Relaxed structures: Pm-3n V3Sn(111) on P41212 Ti5Si4(100)

2 cells of V3Sn(111) on 1 of Ti5Si4(100), with [10-1] along [010]; the film is strained by +0.6% and −4.2% in the plane and +2.7% along its normal. The learned potential PET-MAD placed the film on the substrate, for up to three pairs of terminations. DFT then relaxed up to 6 Å on each side of the interface, with the rest of the substrate held and the rest of the film rigid, and the same atoms of each slab alone.

The interface (32 Si, 18 Sn, 40 Ti and 54 V atoms), relaxed in r2SCAN+rVV10:
144
Lattice="6.6787 0 0 0 12.1437 0 0 0 40.32" pbc="T T F"
Si 2.257 8.239 7.113
Ti 1.026 10.453 7.405
Ti 5.402 4.956 7.457
Si 4.878 2.488 7.716
Ti 4.406 9.477 7.726
Ti 2.478 3.52 7.827
Si 1.298 0.906 8.207
Ti 0.103 7.576 8.313
Ti 5.566 0.028 8.498
Ti 3.235 6.403 8.688
Si 3.031 11.422 8.659
Si 0.788 5.107 8.809
Si 6.41 9.899 9.402
Si 4.347 4.016 9.478
Ti 2.215 9.111 9.629
Ti 3.373 1.607 9.684
Ti 0.018 2.635 9.752
Si 4.786 8.125 9.842
Si 1.301 6.857 10.453
Ti 4.339 10.59 10.687
Ti 1.05 11.768 10.7
Ti 2.309 4.519 10.776
Ti 5.646 5.693 10.838
Si 5.34 0.772 11.015
Si 1.981 2.09 11.678
Ti 3.308 7.629 11.74
Ti 0.037 8.735 11.795
Ti 4.495 3.03 11.912
Si 0.307 3.797 12.1
Si 2.407 10.062 12.116
Si 3.642 5.305 12.745
Si 5.728 11.206 12.701
Ti 1.143 6.072 12.932
Ti 3.357 0.39 13.043
Ti 6.652 1.482 13.08
Si 5.304 7.01 13.124
Si 2.01 8.341 13.773
Ti 5.683 4.59 14.048
Ti 2.307 3.425 14.058
Ti 4.372 9.497 14.092
Ti 0.996 10.662 14.103
Si 4.669 2.269 14.378
Si 1.391 0.936 15.036
Ti 3.315 6.457 15.091
Ti 0.008 7.572 15.061
Ti 5.549 0.006 15.237
Si 0.939 5.144 15.414
Si 3.059 11.364 15.432
Si 4.264 3.981 16.033
Si 6.362 9.888 16.081
Ti 2.185 9.118 16.263
Ti 3.42 1.529 16.428
Ti 6.632 2.644 16.376
Si 4.683 8.166 16.471
Si 1.349 6.845 17.033
Ti 2.28 4.513 17.405
Ti 5.628 5.69 17.423
Ti 1.067 11.745 17.412
Ti 4.366 10.582 17.463
Si 5.408 0.767 17.819
Si 1.919 2.155 18.257
Ti 6.646 8.677 18.353
Ti 3.28 7.626 18.463
Ti 4.431 3.025 18.569
Si 0.218 3.793 18.768
Si 2.33 9.916 18.846
Ti 3.245 0.351 19.354
Si 3.584 5.29 19.375
Ti 1.092 6.114 19.424
Si 5.847 11.198 19.554
Si 5.353 6.95 19.832
Ti 0.196 1.462 19.958
V 2.243 3.405 20.443
V 4.351 9.214 20.41
V 5.43 4.452 20.676
V 1.54 8.259 20.766
V 1.306 10.929 20.77
V 4.568 1.768 21.124
V 3.441 6.532 21.58
Sn 3.751 11.442 21.816
Sn 0.933 5.385 21.926
V 6.366 0.002 22.192
V 2.06 1.432 22.164
V 5.59 7.381 22.253
V 6.341 2.8 22.352
V 2.891 8.933 22.441
Sn 3.747 3.613 22.892
Sn 0.321 9.567 22.948
V 5.603 5.468 23.694
V 4.555 0.972 23.76
V 2.036 11.504 23.822
V 1.258 7.111 23.862
V 4.532 9.952 23.905
V 1.26 3.826 24.007
Sn 3.843 7.38 24.436
Sn 0.442 1.353 24.504
V 5.439 3.418 25.146
V 3.013 1.987 25.177
V 3.022 4.918 25.227
V 6.348 8.038 25.201
V 2.12 9.487 25.157
V 6.333 11.001 25.193
Sn 3.777 11.56 25.931
Sn 0.448 5.482 25.952
V 5.487 1.426 26.67
V 1.238 2.91 26.655
V 4.578 6.009 26.684
V 2.148 7.498 26.67
V 4.577 8.982 26.655
V 1.239 12.081 26.684
Sn 3.798 3.451 27.399
Sn 0.459 9.523 27.399
V 2.994 0.956 28.04
V 6.333 7.028 28.04
V 6.327 3.956 28.086
V 2.166 5.482 28.06
V 2.988 10.028 28.086
V 5.505 11.554 28.06
Sn 0.458 1.447 28.869
Sn 3.797 7.519 28.869
V 4.584 2.028 29.613
V 2.172 3.458 29.587
V 4.526 4.953 29.571
V 1.245 8.1 29.613
V 5.511 9.53 29.587
V 1.186 11.025 29.571
Sn 0.45 5.514 30.1
Sn 3.79 11.586 30.1
V 2.14 1.373 31.048
V 6.398 3.036 31.03
V 5.48 7.445 31.048
V 3.059 9.108 31.03
V 6.261 0.003 31.089
V 2.922 6.075 31.089
Sn 3.798 3.49 31.867
Sn 0.459 9.562 31.867
V 4.561 0.85 32.262
V 1.193 4.108 32.275
V 5.566 5.527 32.294
V 1.222 6.922 32.262
V 4.532 10.18 32.275
V 2.227 11.598 32.294
Sn 0.488 1.528 33.295
Sn 3.827 7.6 33.295

The strained slab of Pm-3n V3Sn(111) alone (18 Sn and 54 V atoms), relaxed in r2SCAN+rVV10:
72
Lattice="6.6787 0 0 0 12.1437 0 0 0 25.6" pbc="T T F"
V 2.291 3.419 6.647
V 5.637 9.496 6.64
V 4.415 1.941 6.705
V 4.535 4.59 6.675
V 1.072 8.013 6.699
V 1.2 10.65 6.667
Sn 0.428 5.382 6.936
Sn 3.77 11.454 6.936
V 2.081 1.444 7.848
V 5.417 7.516 7.846
V 6.232 2.859 7.881
V 3.038 5.791 7.935
V 2.895 8.929 7.878
V 6.377 11.863 7.935
Sn 3.742 3.33 8.87
Sn 0.403 9.401 8.867
V 4.548 0.794 9.224
V 5.441 5.409 9.236
V 1.209 6.865 9.223
V 2.103 11.481 9.233
V 1.157 3.931 9.296
V 4.498 10.003 9.296
Sn 0.423 1.363 10.052
Sn 3.762 7.436 10.051
V 2.967 4.943 10.824
V 6.306 11.014 10.821
V 2.955 1.842 10.903
V 5.479 3.389 10.852
V 6.294 7.915 10.902
V 2.139 9.461 10.851
Sn 0.42 5.427 11.498
Sn 3.76 11.498 11.498
V 5.45 1.395 12.25
V 1.2 2.879 12.235
V 2.111 7.467 12.25
V 4.54 8.951 12.235
V 4.541 5.978 12.263
V 1.201 12.05 12.263
Sn 3.761 3.42 12.979
Sn 0.421 9.492 12.979
V 2.956 0.925 13.62
V 2.128 5.451 13.639
V 6.296 6.997 13.62
V 5.468 11.523 13.639
V 6.29 3.926 13.666
V 2.951 9.997 13.666
Sn 0.42 1.416 14.448
Sn 3.76 7.488 14.448
V 4.547 1.997 15.192
V 2.135 3.427 15.167
V 4.489 4.922 15.15
V 1.208 8.069 15.192
V 5.474 9.499 15.167
V 1.149 10.994 15.15
Sn 0.413 5.483 15.68
Sn 3.752 11.555 15.68
V 2.103 1.342 16.628
V 6.361 3.005 16.609
V 5.442 7.414 16.628
V 3.022 9.077 16.609
V 2.884 6.044 16.668
V 6.224 12.116 16.668
Sn 3.761 3.459 17.447
Sn 0.422 9.531 17.447
V 4.524 0.819 17.842
V 1.184 6.891 17.842
V 1.155 4.077 17.854
V 5.529 5.496 17.873
V 4.495 10.149 17.854
V 2.189 11.568 17.873
Sn 0.451 1.497 18.874
Sn 3.79 7.569 18.874

The interface (32 Si, 18 Sn, 40 Ti and 54 V atoms), relaxed in r2SCAN+rVV10:
144
Lattice="6.6787 0 0 0 12.1437 0 0 0 40.32" pbc="T T F"
Si 1.2 0.915 7.216
Ti 0.158 7.503 7.21
Ti 5.506 0.009 7.404
Si 2.875 11.45 7.512
Ti 3.153 6.334 7.65
Si 0.714 5.097 7.67
Si 6.525 9.888 8.11
Si 4.474 3.959 8.168
Ti 2.234 9.028 8.342
Ti 3.341 1.641 8.457
Si 4.798 8.106 8.542
Ti 0.015 2.584 8.693
Si 1.28 6.835 9.306
Ti 4.354 10.577 9.405
Ti 2.366 4.501 9.545
Ti 0.996 11.732 9.608
Ti 5.618 5.69 9.673
Si 5.285 0.762 9.826
Si 1.983 2.081 10.47
Ti 3.325 7.621 10.508
Ti 0.035 8.732 10.583
Ti 4.497 3.036 10.701
Si 0.334 3.801 10.925
Si 2.432 10.032 10.887
Si 5.715 11.185 11.475
Si 3.63 5.302 11.553
Ti 3.363 0.383 11.837
Ti 1.143 6.076 11.766
Ti 6.644 1.46 11.872
Si 5.293 7.026 11.946
Si 2.01 8.341 12.562
Ti 2.307 3.425 12.848
Ti 5.683 4.59 12.838
Ti 4.372 9.497 12.882
Ti 0.996 10.662 12.892
Si 4.669 2.269 13.168
Si 1.374 0.938 13.816
Ti 3.322 6.461 13.898
Ti 0.027 7.554 13.861
Ti 5.535 0 14.008
Si 0.951 5.134 14.239
Si 3.037 11.377 14.195
Si 4.278 3.962 14.832
Si 6.378 9.878 14.868
Ti 2.194 9.112 15.066
Ti 3.38 1.544 15.224
Ti 6.647 2.652 15.15
Si 4.705 8.183 15.261
Si 1.307 6.828 15.893
Ti 2.294 4.467 16.19
Ti 5.628 5.687 16.176
Ti 4.38 10.62 16.212
Ti 1.063 11.758 16.168
Si 5.404 0.778 16.533
Si 1.929 2.053 17.137
Ti 3.239 7.648 17.191
Ti 0.048 8.739 17.233
Ti 4.454 3.006 17.356
Si 0.243 3.808 17.496
Si 2.386 10.044 17.572
Si 3.621 5.321 18.076
Si 5.922 11.223 18.237
Ti 3.449 0.333 18.389
Ti 1.101 6.07 18.389
Si 5.306 6.985 18.47
Ti 6.671 1.53 18.669
Ti 4.43 9.422 19.232
Ti 2.21 3.563 19.298
Si 1.797 8.311 19.33
Ti 5.578 4.573 19.458
Ti 1.28 10.744 19.754
Si 4.4 2.315 20.032
V 3.448 6.583 20.213
V 2.062 1.218 20.66
V 5.939 7.406 20.741
V 6.17 0.094 20.789
V 0.06 2.761 20.966
V 3.242 8.916 21.22
Sn 0.978 5.317 21.285
Sn 3.74 11.445 21.382
V 1.508 8.034 22.038
V 5.712 9.466 22.047
V 2.592 3.133 22.093
V 4.869 4.627 22.058
V 4.829 1.677 22.387
V 1.265 10.862 22.363
Sn 4.178 7.171 22.913
Sn 0.714 1.244 23.05
V 6.626 3.828 23.541
V 0.064 6.665 23.569
V 5.569 11.309 23.573
V 2.357 5.217 23.659
V 3.211 9.808 23.679
V 3.223 0.681 23.773
Sn 4.073 3.259 24.401
Sn 0.629 9.238 24.39
V 5.686 1.181 25.147
V 4.854 5.776 25.09
V 2.418 7.231 25.075
V 4.782 8.716 25.142
V 1.469 11.773 25.105
V 1.515 2.705 25.176
Sn 0.707 5.223 25.835
Sn 4.04 11.266 25.854
V 3.26 1.686 26.557
V 5.689 3.17 26.572
V 3.259 4.659 26.585
V 6.6 7.758 26.557
V 2.35 9.242 26.572
V 6.599 10.731 26.585
Sn 0.7 1.145 27.301
Sn 4.04 7.217 27.301
V 1.505 3.64 27.942
V 4.844 9.712 27.942
V 4.849 0.64 27.988
V 5.672 5.186 27.962
V 1.51 6.712 27.988
V 2.333 11.258 27.962
Sn 4.04 3.15 28.77
Sn 0.701 9.221 28.77
V 2.326 1.138 29.489
V 6.593 2.568 29.514
V 3.312 5.715 29.473
V 5.665 7.21 29.489
V 3.253 8.64 29.514
V 6.651 11.787 29.473
Sn 0.709 5.154 30.002
Sn 4.048 11.226 30.002
V 4.778 1.56 30.932
V 1.439 7.632 30.932
V 2.358 3.224 30.95
V 4.916 4.593 30.99
V 5.697 9.295 30.95
V 1.577 10.665 30.99
Sn 0.7 1.106 31.769
Sn 4.039 7.178 31.769
V 3.305 0.488 32.176
V 6.616 3.746 32.164
V 2.272 5.142 32.195
V 6.645 6.56 32.176
V 3.277 9.818 32.164
V 5.611 11.213 32.195
Sn 4.01 3.068 33.197
Sn 0.671 9.14 33.197

The interface (32 Si, 18 Sn, 40 Ti and 54 V atoms), relaxed in r2SCAN+rVV10:
144
Lattice="6.6787 0 0 0 12.1437 0 0 0 40.32" pbc="T T F"
Si 2.268 8.298 6.829
Ti 0.978 10.467 7.148
Ti 4.398 9.546 7.46
Si 1.228 0.859 8.006
Ti 0.143 7.575 8.024
Ti 5.533 12.141 8.251
Ti 3.13 6.457 8.408
Si 3.006 11.464 8.38
Si 0.703 5.126 8.56
Si 4.498 3.959 9.053
Si 6.402 9.874 9.148
Ti 3.345 1.679 9.363
Ti 2.21 9.108 9.352
Si 4.769 8.101 9.527
Ti 0.057 2.58 9.579
Si 1.281 6.831 10.176
Ti 2.377 4.502 10.404
Ti 4.329 10.581 10.4
Ti 1.023 11.731 10.456
Ti 5.619 5.692 10.563
Si 5.304 0.773 10.724
Si 1.991 2.087 11.378
Ti 3.302 7.623 11.449
Ti 0.037 8.726 11.524
Ti 4.506 3.037 11.603
Si 0.339 3.805 11.822
Si 2.413 10.052 11.84
Si 5.723 11.211 12.412
Si 3.627 5.296 12.454
Ti 1.143 6.072 12.645
Ti 3.357 0.39 12.756
Ti 6.652 1.482 12.793
Si 5.304 7.01 12.838
Si 2.01 8.341 13.486
Ti 2.307 3.425 13.771
Ti 5.683 4.59 13.761
Ti 4.372 9.497 13.806
Ti 0.996 10.662 13.816
Si 4.669 2.269 14.091
Si 1.374 0.938 14.74
Ti 3.335 6.471 14.793
Ti 0.032 7.539 14.826
Ti 5.533 0.012 14.922
Si 3.026 11.364 15.103
Si 0.98 5.134 15.17
Si 4.2 3.974 15.723
Si 6.346 9.862 15.697
Ti 6.617 2.67 15.978
Ti 2.216 9.074 16.039
Ti 3.371 1.533 16.136
Si 4.678 8.137 16.364
Ti 5.641 5.668 16.891
Si 1.373 6.8 16.897
Ti 1.043 11.726 17.013
Ti 4.37 10.647 17.053
Ti 2.327 4.519 17.265
Si 5.381 0.818 17.445
Si 1.862 1.974 18.05
Ti 0.142 8.802 17.961
Ti 4.434 3.131 18.316
Si 0.2 3.707 18.298
Si 2.349 10.059 18.506
Si 5.906 11.148 19.01
Si 3.986 5.633 19.176
Ti 4.665 8.767 19.17
Ti 3.389 0.129 19.268
Ti 2.303 7.594 19.269
Ti 6.568 5.812 19.573
Ti 6.444 1.581 19.676
Ti 2.331 3.654 19.944
Si 0.206 8.029 20.665
V 1.004 10.529 20.668
Si 4.077 1.971 20.803
V 4.614 4.362 21.209
V 2.07 5.88 21.242
V 4.498 7.175 21.186
V 1.51 1.253 21.293
V 5.407 11.865 21.3
Sn 3.594 9.822 21.631
Sn 0.437 3.773 21.879
V 3.054 0.298 22.42
V 1.988 7.776 22.511
V 6.299 6.35 22.556
V 6.194 9.346 22.564
V 5.564 1.711 22.698
V 3.031 3.266 22.657
Sn 0.514 11.777 23.279
Sn 3.748 5.795 23.381
V 4.487 8.367 23.947
V 1.218 2.218 24.049
V 5.456 3.753 24.046
V 2.149 9.761 24.007
V 4.565 11.258 23.972
V 1.185 5.268 24.098
Sn 0.389 7.816 24.743
Sn 3.785 1.673 24.757
V 6.33 10.344 25.435
V 6.357 1.153 25.478
V 2.99 4.228 25.474
V 5.447 5.753 25.506
V 2.964 7.276 25.524
V 2.089 11.791 25.488
Sn 0.429 3.706 26.213
Sn 3.782 9.799 26.202
V 4.546 0.197 26.925
V 2.117 1.681 26.94
V 1.207 6.268 26.925
V 5.457 7.752 26.94
V 4.547 3.17 26.953
V 1.208 9.241 26.953
Sn 3.767 5.728 27.669
Sn 0.428 11.8 27.669
V 6.302 2.151 28.31
V 2.135 3.696 28.33
V 2.963 8.223 28.31
V 5.474 9.768 28.33
V 6.297 5.222 28.356
V 2.957 11.294 28.356
Sn 3.766 1.66 29.139
Sn 0.427 7.732 29.139
V 4.495 4.225 29.841
V 1.156 10.297 29.841
V 1.214 1.078 29.883
V 2.141 5.721 29.857
V 4.553 7.15 29.883
V 5.481 11.792 29.857
Sn 0.419 3.665 30.37
Sn 3.759 9.736 30.37
V 3.028 0.07 31.3
V 5.449 1.734 31.318
V 6.368 6.142 31.3
V 2.11 7.806 31.318
V 2.891 3.103 31.358
V 6.23 9.175 31.358
Sn 3.768 5.689 32.137
Sn 0.428 11.761 32.137
V 1.191 2.256 32.532
V 1.162 5.071 32.544
V 4.53 8.328 32.532
V 4.501 11.142 32.544
V 5.535 3.652 32.563
V 2.196 9.724 32.563
Sn 3.797 1.579 33.565
Sn 0.457 7.651 33.565
